Relaxed structures from a DFT study of an O vacancy near the interface of amorphous Al2O3 on amorphous InGa3Zn2O8

They can include metastable forms and reference structures, such as a clean host or a free molecule. Learned potentials proposed many of the starting structures, and made any amorphous part.

A periodic cell (Al52Ga30In10O157Zn20, charge +1, net moment 1 μB), relaxed in r2SCAN:
269
Lattice="11 0 0 0 11 0 0 0 25.3497" pbc="T T T"
Ga 8.353 3.907 0.23
O 7.86 9.375 0.219
O 0.266 9.896 0.282
In 2.497 3.901 0.451
Zn 7.561 0.325 0.725
Zn 3.576 0.674 0.688
O 5.585 7.188 0.707
Ga 9.573 9.083 0.932
Ga 5.527 5.23 0.963
Ga 3.427 7.342 1
O 8.936 5.468 1.145
O 5.779 3.192 1.212
O 3.671 5.468 1.161
O 1.504 7.721 1.193
In 10.974 6.185 1.258
O 8.967 2.825 1.611
O 2.974 2.285 1.684
Zn 10.913 2.858 1.708
O 3.277 10.096 1.727
O 0.345 0.976 1.765
Zn 1.427 9.694 1.904
O 8.973 10.549 2.136
O 6.261 0.348 2.184
O 0.778 4.455 2.329
O 9.858 7.793 2.335
Ga 6.028 2.091 2.622
O 6.003 5.511 2.794
Zn 8.288 6.409 2.756
O 3.923 7.82 2.776
O 7.243 8.005 3.081
Ga 10.277 0.368 3.167
Zn 8.675 3.691 3.269
Ga 5.612 7.287 3.328
Ga 3.843 9.861 3.447
Ga 2.813 2.008 3.467
In 7.278 10.015 3.475
O 0.37 9.825 3.606
O 4.639 2.541 3.867
O 7.274 2.457 3.937
Zn 4.769 4.576 3.899
O 0.943 6.716 3.87
Ga 10.702 8.066 3.971
O 2.856 0.339 4.135
Ga 1.263 4.813 4.08
O 10.014 1.862 4.271
O 8.722 5.255 4.296
Zn 2.791 7.135 4.314
O 5.41 9.774 4.399
O 1.747 2.948 4.59
O 3.105 5.212 4.673
O 8.666 10.688 4.919
O 2.945 8.907 5.041
Zn 1.595 10.335 5.129
Ga 8.32 1.536 5.2
O 5.161 7.227 5.157
Ga 5.494 2.46 5.559
O 5.911 4.269 5.612
O 10.064 8.017 5.666
Zn 10.722 2.91 5.848
O 0.532 4.712 5.834
Ga 4.615 8.856 5.97
O 6.665 1.16 6.112
In 7.824 5.003 6.205
Zn 4.821 5.856 6.398
O 8.767 2.887 6.478
In 2.451 3.87 6.533
Zn 10.766 6.333 6.614
O 4.056 2.439 6.737
In 9.143 9.595 6.694
O 0.579 10.306 6.715
O 4.548 10.453 6.995
O 7.115 9.175 7.221
O 0.966 2.463 7.434
Ga 6.327 10.82 7.372
O 9.193 5.764 7.489
O 1.324 7.065 7.54
O 6.332 6.018 7.638
Zn 1.549 0.613 7.739
O 3.66 5.097 7.741
O 4.236 8.055 7.778
Ga 0.864 8.768 7.807
O 8.868 0.285 8.048
Ga 4.461 1.924 8.448
In 8.047 2.231 8.448
O 10.126 8.948 8.542
O 6.139 1.165 8.698
Zn 2.933 6.729 8.679
Ga 3.883 9.788 8.674
In 6.21 7.825 8.768
O 3.158 0.748 8.898
Ga 5.469 4.833 8.93
O 2.059 9.522 8.936
O 7.145 4.004 9.079
Ga 0.381 2.744 9.204
Zn 8.8 5.15 9.255
O 9.658 3.232 9.499
O 5.497 9.691 9.645
O 0.26 0.885 9.719
O 4.529 3.296 9.666
Ga 9.618 10.906 9.743
O 1.656 3.959 9.777
O 4.893 6.305 9.942
O 7.818 7.306 9.981
Ga 9.533 7.928 9.962
O 10.155 6.259 10.32
Zn 1.918 0.055 10.357
O 8.233 0.983 10.546
Zn 6.323 0.236 10.551
O 2.258 6.956 10.672
Ga 3.102 3.345 10.809
O 9.799 9.494 11.037
In 0.84 5.441 11.11
O 2.995 9.849 11.359
O 2.467 1.766 11.537
In 9.15 2.587 11.607
Zn 7.781 6.329 11.728
Ga 4.363 6.423 11.713
O 0.012 3.54 11.912
Ga 2.202 8.348 11.941
O 5.34 1.03 12.041
O 3.498 4.698 12.025
O 8.238 4.484 12.085
O 6.032 6.958 12.383
Zn 3.69 0.208 12.534
O 10.298 1.108 12.849
Ga 1.088 1.552 12.803
Ga 9.832 9.143 12.89
O 3.488 7.503 13.015
O 8.5 7.844 12.997
O 0.63 8.373 13.031
O 0.694 5.672 13.241
Ga 6.184 1.892 13.381
O 1.991 0.099 13.547
Ga 6.73 8.268 13.523
O 8.032 2.17 13.609
O 5.983 3.708 13.601
Al 0.105 4.079 13.597
Zn 4.11 4.16 13.736
Al 7.839 4.11 13.759
O 6.616 10.064 13.797
O 1.321 2.876 14.036
Al 0.738 7.068 14.269
O 9.602 4.097 14.525
O 9.676 10.056 14.506
Ga 9.451 0.997 14.595
O 7.5 5.633 14.694
Al 3.776 7.529 14.827
O 4.227 5.706 15.027
O 5.47 1.364 15.076
O 5.787 7.615 15.088
O 3.411 9.327 15.12
Al 2.034 10.485 15.174
O 2.122 6.821 15.29
O 10.364 7.256 15.336
Al 6.49 10.888 15.318
O 3.305 3.443 15.518
Al 5.916 5.776 15.555
Al 8.781 6.48 15.642
Al 1.523 2.549 15.804
O 8.024 0.598 15.929
O 10.555 1.985 15.868
Al 2.593 5.165 15.873
O 0.891 4.33 16.046
Al 9.986 8.971 15.979
O 2.296 0.984 16.081
O 8.29 8.177 16.103
O 0.714 9.642 16.052
Al 4.798 2.663 16.164
Al 10.136 3.752 16.292
O 5.95 4.032 16.378
O 5.803 9.819 16.516
Al 6.604 8.197 16.739
O 8.949 5.067 16.801
Al 4.13 9.399 16.757
O 4.17 7.686 17.044
O 6.709 6.31 17.169
Al 7.319 4.47 17.395
Al 7.973 1.266 17.579
O 2.798 5.33 17.621
O 4.348 1.964 17.686
O 2.938 10.2 17.657
O 1.565 2.614 17.824
Al 1.197 9.596 17.793
Al 2.715 1.027 17.948
O 10.059 3.337 18.116
O 10.279 9.07 18.102
Al 3.017 7.011 18.178
O 1.49 7.899 18.208
O 6.557 0.581 18.359
Al 1.497 4.369 18.381
O 9.409 0.763 18.47
Al 10.933 1.818 18.527
O 6.935 8.507 18.47
O 0.955 0.228 18.564
O 0.216 5.574 18.552
Al 7.349 6.818 18.942
Al 10.862 7.331 18.92
Al 9.547 4.931 18.992
O 9.109 6.764 19
O 7.597 4.733 19.102
Al 5.182 1.541 19.243
Al 9.534 10.201 19.341
Al 6.443 10.027 19.425
O 4.781 9.33 19.634
O 3.442 0.923 19.692
O 3.557 6.795 19.819
O 2.039 4.248 20.111
O 6.054 6.416 20.089
O 0.524 1.929 20.236
O 6.023 2.888 20.159
O 8.044 10.07 20.229
Al 1.058 0.166 20.463
O 5.765 0.434 20.645
Al 6.206 4.676 20.564
O 0.281 7.426 20.64
Al 4.996 7.82 20.648
O 2.153 9.726 20.56
O 9.882 4.652 20.707
Al 3.842 10.436 20.695
O 10.522 10.318 20.764
Al 3.051 5.514 20.901
Al 1.393 3.022 21.26
O 4.467 4.594 21.43
Al 6.64 1.78 21.51
Al 1.797 8.151 21.534
Al 0.137 5.801 21.584
O 6.346 8.593 21.569
O 3.672 8.24 21.881
Al 7.693 9.578 21.904
O 8.319 2.34 21.975
O 7.259 4.876 22.045
O 1.891 6.27 21.977
Al 8.927 4.191 22.163
O 1.088 0.416 22.254
O 2.769 2.436 22.261
O 0.539 4.002 22.416
O 3.979 10.918 22.496
Al 10.703 10.187 22.591
Al 4.206 3.375 22.692
O 9.18 9.056 22.721
O 7.178 0.112 22.845
O 9.846 6.031 22.775
O 5.693 2.438 22.865
O 0.888 8.832 23.028
Al 2.553 0.816 23.054
O 5.065 6.41 23.387
Al 8.526 1.373 23.477
Al 6.634 5.776 23.453
Al 4.274 7.929 23.488
Al 5.444 10.817 23.539
Al 9.311 7.473 23.561
O 10.025 0.481 23.873
O 9.32 3.744 23.94
O 7.638 7.12 24.043
Al 0.086 3.964 24.088
O 5.46 9.149 24.133
O 4.091 3.489 24.445
O 2.946 8.029 24.638
O 2.136 0.544 24.703
Al 5.747 2.594 24.79
O 6.681 4.586 24.829
Al 1.117 8.392 24.784
O 5.153 0.866 24.919
O 7.572 1.916 24.878
O 0.956 5.171 25.01
O 10.333 7.702 24.994
O 0.553 2.594 25.097
Al 6.642 8.205 25.075
Al 0.434 0.75 25.248

A periodic cell (Al52Ga30In10O157Zn20, charge +2), relaxed in r2SCAN:
269
Lattice="11 0 0 0 11 0 0 0 25.3497" pbc="T T T"
Ga 8.341 3.9 0.245
O 7.864 9.377 0.212
O 0.259 9.879 0.27
In 2.488 3.898 0.475
Zn 3.561 0.665 0.698
O 5.566 7.172 0.69
Zn 7.587 0.335 0.754
Ga 9.57 9.072 0.932
Ga 5.518 5.221 0.979
Ga 3.424 7.335 1.008
O 5.773 3.19 1.22
O 3.662 5.46 1.179
O 8.931 5.455 1.156
O 1.5 7.709 1.196
In 10.972 6.172 1.272
O 8.959 2.808 1.614
O 2.964 2.271 1.689
Zn 10.904 2.833 1.725
O 3.27 10.075 1.718
O 0.342 0.952 1.769
Zn 1.419 9.682 1.904
O 8.971 10.541 2.136
O 6.259 0.348 2.185
O 0.783 4.433 2.323
O 9.85 7.785 2.328
Ga 6.019 2.088 2.63
O 6.001 5.512 2.802
Zn 8.276 6.407 2.758
O 3.921 7.81 2.783
O 7.23 8.008 3.05
Ga 10.27 0.353 3.179
Zn 8.67 3.692 3.268
Ga 5.609 7.286 3.345
Ga 3.84 9.848 3.44
Ga 2.811 2.002 3.475
In 7.271 10.011 3.478
O 0.364 9.812 3.605
O 0.928 6.702 3.849
O 4.632 2.544 3.87
O 7.266 2.464 3.939
Zn 4.763 4.58 3.907
Ga 10.691 8.056 3.966
O 2.857 0.328 4.127
Ga 1.257 4.802 4.077
O 10.011 1.864 4.264
O 8.722 5.258 4.295
Zn 2.771 7.128 4.311
O 5.405 9.761 4.395
O 1.742 2.943 4.593
O 3.097 5.212 4.678
O 8.668 10.692 4.911
O 2.941 8.894 5.038
Zn 1.595 10.323 5.119
Ga 8.316 1.541 5.194
O 5.176 7.221 5.17
Ga 5.49 2.465 5.561
O 5.905 4.273 5.619
O 10.05 8.018 5.657
Zn 10.72 2.91 5.838
O 0.523 4.713 5.829
Ga 4.609 8.848 5.966
O 6.661 1.161 6.106
In 7.819 5.009 6.2
Zn 4.818 5.857 6.412
O 8.763 2.892 6.474
In 2.448 3.884 6.53
Zn 10.753 6.335 6.602
O 4.046 2.444 6.733
In 9.133 9.596 6.688
O 0.589 10.312 6.709
O 4.536 10.447 6.984
O 7.105 9.179 7.213
O 0.966 2.471 7.423
Ga 6.313 10.822 7.36
O 9.179 5.782 7.489
O 1.317 7.068 7.51
Zn 1.568 0.629 7.694
O 6.33 6.015 7.653
O 3.654 5.101 7.755
O 4.23 8.048 7.777
Ga 0.866 8.772 7.794
O 8.866 0.286 8.043
Ga 4.449 1.927 8.443
In 8.039 2.229 8.434
O 10.127 8.945 8.521
O 6.127 1.166 8.687
Zn 2.908 6.733 8.668
Ga 3.875 9.785 8.663
In 6.199 7.835 8.76
O 3.146 0.743 8.876
Ga 5.468 4.833 8.939
O 2.06 9.494 8.947
O 7.142 3.996 9.089
Ga 0.38 2.735 9.187
Zn 8.789 5.135 9.239
O 9.661 3.235 9.488
O 5.479 9.698 9.645
O 0.252 0.891 9.719
O 4.525 3.294 9.666
Ga 9.61 10.921 9.74
O 1.642 3.954 9.785
Ga 9.521 7.937 9.931
O 4.913 6.306 9.966
O 7.792 7.38 10.005
Zn 1.903 0.043 10.326
O 10.092 6.258 10.339
Zn 6.312 0.244 10.533
O 8.221 0.994 10.538
O 2.197 6.947 10.627
Ga 3.099 3.357 10.806
O 9.802 9.499 11.02
In 0.794 5.433 11.085
O 2.975 9.863 11.366
O 2.473 1.76 11.512
In 9.141 2.612 11.578
Ga 4.419 6.41 11.732
Zn 7.798 6.362 11.71
O 10.988 3.553 11.94
Ga 2.201 8.332 11.877
O 3.533 4.699 12.027
O 5.343 1.008 12.057
O 8.192 4.501 12.062
O 6.061 6.996 12.425
Zn 3.667 0.227 12.524
O 10.305 1.09 12.787
Ga 1.088 1.56 12.765
Ga 9.86 9.16 12.861
O 3.482 7.494 12.981
O 8.532 7.856 13.033
O 0.65 8.393 13.009
O 0.713 5.681 13.216
Ga 6.184 1.884 13.383
Ga 6.77 8.334 13.526
O 1.992 0.134 13.582
O 8.034 2.177 13.578
O 5.968 3.703 13.644
Al 0.147 4.092 13.629
Zn 4.079 4.133 13.742
Al 7.811 4.117 13.729
O 6.71 10.121 13.889
O 1.418 2.894 13.969
Al 0.776 7.08 14.221
Ga 9.471 0.998 14.518
O 9.574 4.123 14.491
O 9.702 10.068 14.495
O 7.497 5.64 14.704
Al 3.77 7.533 14.777
O 4.237 5.713 15.028
O 5.49 1.399 15.111
O 5.802 7.666 15.089
O 3.42 9.322 15.118
Al 2.044 10.496 15.194
O 2.136 6.829 15.275
O 10.412 7.26 15.301
Al 6.554 10.98 15.394
Al 5.916 5.84 15.516
O 3.311 3.462 15.556
Al 8.84 6.481 15.558
O 10.634 1.98 15.709
Al 1.507 2.54 15.746
O 0.836 4.333 15.912
Al 2.56 5.168 15.864
Al 10.029 8.962 15.927
O 8.09 0.758 15.957
O 2.302 0.995 16.131
O 8.342 8.168 16.089
O 0.729 9.64 16.086
Al 4.818 2.693 16.187
Al 10.084 3.704 16.208
O 6.042 4.008 16.437
O 5.83 9.879 16.556
Al 6.656 8.258 16.708
Al 4.164 9.374 16.736
O 8.97 5.094 16.793
O 4.217 7.674 17.073
O 6.691 6.397 17.187
Al 7.308 4.715 17.385
Al 8.266 1.3 17.642
O 2.758 5.31 17.625
O 4.329 1.984 17.702
O 2.969 10.142 17.66
O 1.356 2.672 17.812
O 9.441 2.858 17.826
Al 1.228 9.524 17.826
Al 2.741 0.956 17.958
Al 3.074 6.981 18.192
O 1.514 7.792 18.179
O 10.349 8.943 18.163
O 6.721 0.79 18.351
O 7.016 8.62 18.433
O 9.531 0.489 18.488
Al 10.903 1.699 18.505
Al 1.516 4.353 18.45
O 0.077 5.375 18.495
O 1.035 0.204 18.565
Al 10.888 7.242 18.889
Al 7.342 6.967 18.981
O 7.581 4.692 19.087
Al 9.406 4.972 19.081
O 9.084 6.772 19.068
Al 5.212 1.603 19.241
Al 9.546 9.995 19.411
Al 6.492 10.14 19.396
O 3.473 0.91 19.687
O 4.864 9.343 19.668
O 3.568 6.779 19.848
O 6.065 6.441 20.066
O 0.467 1.915 20.214
O 6.011 2.931 20.18
O 2.019 4.255 20.159
O 8.041 10.019 20.284
Al 1.052 0.129 20.461
O 2.162 9.692 20.529
O 5.821 0.471 20.595
Al 6.182 4.702 20.59
O 0.332 7.311 20.597
O 9.859 4.573 20.713
Al 5.015 7.831 20.698
Al 3.844 10.417 20.689
O 10.556 10.227 20.791
Al 3.051 5.521 20.954
Al 1.359 2.979 21.276
O 4.464 4.596 21.441
Al 6.638 1.807 21.519
Al 1.805 8.128 21.547
Al 0.159 5.75 21.624
O 6.359 8.51 21.665
O 3.672 8.254 21.892
O 8.312 2.336 21.995
O 7.249 4.889 22.049
O 1.902 6.262 22.041
Al 7.673 9.545 21.962
O 1.1 0.417 22.233
Al 8.907 4.184 22.199
O 2.763 2.431 22.252
O 0.525 3.987 22.428
O 4.001 10.925 22.472
Al 10.705 10.166 22.617
Al 4.195 3.374 22.707
O 9.818 6.019 22.742
O 9.18 9.035 22.742
O 7.159 0.096 22.857
O 5.683 2.442 22.87
O 0.893 8.815 23.02
Al 2.565 0.808 23.051
O 5.046 6.397 23.362
Al 8.511 1.344 23.486
Al 6.618 5.777 23.472
Al 4.275 7.923 23.505
Al 9.301 7.448 23.576
Al 5.436 10.813 23.565
O 10.025 0.468 23.859
O 9.313 3.751 23.958
Al 0.079 3.937 24.111
O 7.631 7.106 24.071
O 5.447 9.149 24.161
O 4.074 3.487 24.453
O 2.939 8.014 24.64
O 2.132 0.52 24.691
Al 5.735 2.595 24.801
O 6.668 4.573 24.83
Al 1.116 8.368 24.789
O 5.126 0.876 24.919
O 7.563 1.904 24.88
O 0.947 5.156 25.013
O 10.339 7.674 24.99
O 0.546 2.568 25.103
Al 6.639 8.206 25.099
Al 0.437 0.732 25.258

A periodic cell (Al52Ga30In10O157Zn20, charge +2), relaxed in r2SCAN:
269
Lattice="11 0 0 0 11 0 0 0 25.3497" pbc="T T T"
Ga 8.327 3.91 0.221
O 7.847 9.375 0.206
O 0.25 9.894 0.281
In 2.491 3.899 0.439
O 5.555 7.188 0.65
Zn 7.524 0.313 0.711
Zn 3.555 0.669 0.672
Ga 9.558 9.082 0.921
Ga 5.518 5.237 0.95
Ga 3.428 7.346 0.978
O 8.914 5.476 1.123
O 5.792 3.2 1.208
O 3.661 5.469 1.151
In 10.957 6.187 1.232
O 1.499 7.717 1.172
O 8.945 2.835 1.611
O 2.968 2.284 1.674
Zn 10.894 2.866 1.696
O 3.262 10.103 1.733
O 0.332 0.985 1.756
Zn 1.419 9.672 1.894
O 8.958 10.544 2.135
O 6.25 0.351 2.19
O 0.754 4.466 2.322
O 9.848 7.788 2.322
Ga 6.022 2.095 2.618
Zn 8.271 6.408 2.737
O 5.993 5.527 2.782
O 3.923 7.825 2.768
Ga 10.269 0.37 3.147
O 7.231 8.009 3.072
Zn 8.653 3.692 3.269
Ga 5.604 7.295 3.344
Ga 3.842 9.875 3.448
Ga 2.805 2.009 3.458
In 7.273 10.018 3.474
O 0.357 9.824 3.598
O 4.631 2.554 3.857
Zn 4.761 4.585 3.883
O 0.939 6.728 3.879
O 7.25 2.454 3.963
Ga 10.686 8.066 3.959
O 2.852 0.347 4.148
Ga 1.253 4.827 4.066
O 9.999 1.852 4.268
O 8.716 5.26 4.289
Zn 2.789 7.144 4.301
O 5.405 9.786 4.41
O 1.735 2.957 4.575
O 3.101 5.219 4.666
O 8.642 10.684 4.94
O 2.946 8.908 5.051
Zn 1.578 10.317 5.109
Ga 8.321 1.536 5.216
O 5.164 7.239 5.174
Ga 5.513 2.472 5.536
O 5.914 4.286 5.61
O 10.064 8.026 5.665
Zn 10.739 2.909 5.809
O 0.532 4.72 5.83
Ga 4.613 8.869 5.977
O 6.673 1.184 6.154
In 7.834 5.007 6.199
Zn 4.835 5.857 6.404
O 8.784 2.896 6.493
In 2.464 3.888 6.504
Zn 10.766 6.342 6.595
O 4.06 2.442 6.712
In 9.133 9.588 6.696
O 0.601 10.31 6.729
O 4.564 10.45 7.028
O 7.116 9.171 7.251
O 0.981 2.452 7.401
Ga 6.348 10.827 7.395
O 9.188 5.797 7.492
O 1.292 7.073 7.574
Zn 1.632 0.627 7.657
O 3.656 5.109 7.742
O 6.338 6.017 7.662
O 4.242 8.056 7.807
Ga 0.86 8.786 7.828
O 8.85 0.284 8.056
Ga 4.473 1.915 8.413
In 8.049 2.234 8.461
Zn 2.917 6.733 8.647
O 10.114 8.956 8.563
O 6.143 1.165 8.729
Ga 3.898 9.784 8.709
In 6.209 7.834 8.778
O 3.155 0.752 8.883
Ga 5.491 4.835 8.944
O 2.074 9.486 8.974
O 7.169 4.006 9.114
Ga 0.386 2.709 9.153
Zn 8.842 5.119 9.232
O 9.688 3.235 9.532
O 4.528 3.296 9.629
O 5.498 9.703 9.705
Ga 9.61 10.893 9.742
O 0.235 0.888 9.752
O 1.618 3.947 9.77
O 4.945 6.294 9.994
O 7.786 7.348 10.05
Ga 9.521 7.924 9.978
Zn 1.895 0.034 10.334
O 10.134 6.249 10.369
Zn 6.313 0.285 10.603
O 8.251 0.988 10.573
Ga 3.083 3.301 10.741
O 2.31 6.898 10.722
In 0.825 5.401 11.145
O 9.813 9.488 11.053
O 2.992 9.864 11.374
O 2.467 1.732 11.492
In 9.234 2.566 11.614
Ga 4.2 6.326 11.674
Zn 7.796 6.256 11.68
O 3.451 4.589 12.029
Ga 2.199 8.362 11.952
O 5.33 1.174 12.08
O 0.117 3.498 12.065
O 8.256 4.428 12.087
Zn 3.692 0.25 12.522
O 5.979 6.554 12.597
Ga 1.103 1.598 12.782
O 10.311 1.131 12.917
O 8.465 7.819 12.925
Ga 9.833 9.124 12.892
O 3.516 7.53 12.983
O 0.627 8.373 13.055
O 0.788 5.707 13.27
Ga 6.155 2.045 13.436
O 1.974 0.125 13.541
Ga 6.784 8.295 13.526
O 8 2.243 13.645
O 6.62 10.074 13.676
Zn 3.718 3.853 13.776
O 5.836 3.862 13.839
Al 0.349 4.099 13.761
Al 8.114 4.077 13.791
O 1.672 2.883 14.014
Al 5.848 5.729 14.226
Al 0.741 7.091 14.331
O 9.751 4.068 14.517
O 9.618 10.025 14.508
Ga 9.491 0.969 14.642
O 7.581 5.566 14.637
O 4.163 5.66 14.836
Al 3.764 7.531 14.799
O 5.754 7.536 14.927
O 5.456 1.296 15.042
O 3.383 9.321 15.106
Al 2.005 10.477 15.153
Al 6.508 10.823 15.241
O 10.316 7.251 15.35
O 2.138 6.859 15.351
O 3.49 3.415 15.729
Al 8.714 6.49 15.69
O 10.65 1.997 15.821
Al 1.638 2.539 15.848
O 0.964 4.336 15.841
O 8.002 0.613 15.889
Al 2.695 5.192 15.889
Al 9.917 8.956 16.007
O 0.68 9.627 16.016
O 2.315 0.943 16.106
O 8.174 8.155 16.058
Al 4.971 2.484 16.31
Al 10.205 3.773 16.286
O 5.794 9.739 16.403
O 8.959 5.046 16.745
Al 6.425 8.004 16.713
Al 4.117 9.418 16.732
O 6.712 2.973 16.915
O 4.245 7.694 17.03
O 6.708 6.226 17.229
Al 7.315 4.578 17.377
Al 7.766 1.309 17.514
O 2.819 5.346 17.637
O 2.9 10.141 17.671
O 4.274 1.88 17.774
O 1.519 2.663 17.796
Al 1.15 9.563 17.763
Al 2.672 0.959 17.981
O 9.915 3.28 18.038
O 10.235 9.075 18.041
Al 3.053 7.04 18.181
O 1.47 7.859 18.175
O 6.453 0.517 18.334
O 9.274 0.806 18.388
O 6.867 8.461 18.428
O 0.894 0.231 18.503
Al 10.852 1.813 18.481
Al 1.583 4.366 18.464
O 0.211 5.472 18.506
Al 7.346 6.809 18.932
Al 10.864 7.257 18.893
Al 9.523 4.875 19
O 9.119 6.721 18.956
O 7.628 4.664 19.107
Al 5.114 1.467 19.321
Al 9.482 10.239 19.275
Al 6.401 9.971 19.403
O 4.736 9.29 19.614
O 3.341 0.833 19.76
O 3.56 6.774 19.83
O 6.065 6.374 20.088
O 0.498 1.948 20.178
O 6.003 2.838 20.165
O 2.069 4.237 20.163
O 8.015 10.044 20.177
Al 1.045 0.172 20.413
O 2.053 9.663 20.509
Al 6.223 4.631 20.55
O 0.275 7.356 20.61
Al 5.01 7.784 20.637
O 5.759 0.389 20.661
O 9.893 4.618 20.706
Al 3.755 10.293 20.739
O 10.477 10.362 20.705
Al 3.077 5.51 20.95
Al 1.373 2.986 21.268
O 4.482 4.561 21.436
Al 6.644 1.736 21.513
Al 1.751 8.128 21.519
O 6.346 8.587 21.523
Al 0.141 5.765 21.598
O 3.655 8.32 21.839
Al 7.684 9.581 21.867
O 8.317 2.331 21.965
O 7.254 4.856 22.04
O 1.899 6.279 21.997
O 1.076 0.424 22.201
Al 8.916 4.174 22.16
O 2.756 2.424 22.265
O 0.54 3.993 22.419
Al 10.681 10.197 22.544
O 3.948 10.899 22.5
Al 4.206 3.338 22.687
O 9.171 9.054 22.68
O 7.181 0.114 22.824
O 9.838 6.02 22.767
O 5.682 2.387 22.867
Al 2.529 0.805 23.04
O 0.861 8.839 23
O 5.049 6.455 23.277
Al 6.606 5.786 23.419
Al 8.528 1.378 23.474
Al 9.298 7.473 23.536
Al 4.256 7.97 23.454
Al 5.433 10.841 23.518
O 10.026 0.478 23.85
O 9.308 3.727 23.936
O 7.62 7.125 24.01
Al 0.072 3.955 24.088
O 5.459 9.167 24.098
O 4.09 3.482 24.438
O 2.933 8.045 24.612
O 2.112 0.529 24.687
Al 5.74 2.586 24.789
O 6.654 4.599 24.804
Al 1.101 8.401 24.764
O 5.15 0.857 24.928
O 7.564 1.913 24.872
O 0.947 5.166 24.999
O 10.318 7.705 24.973
Al 6.629 8.213 25.042
O 0.544 2.588 25.093
Al 0.418 0.745 25.242
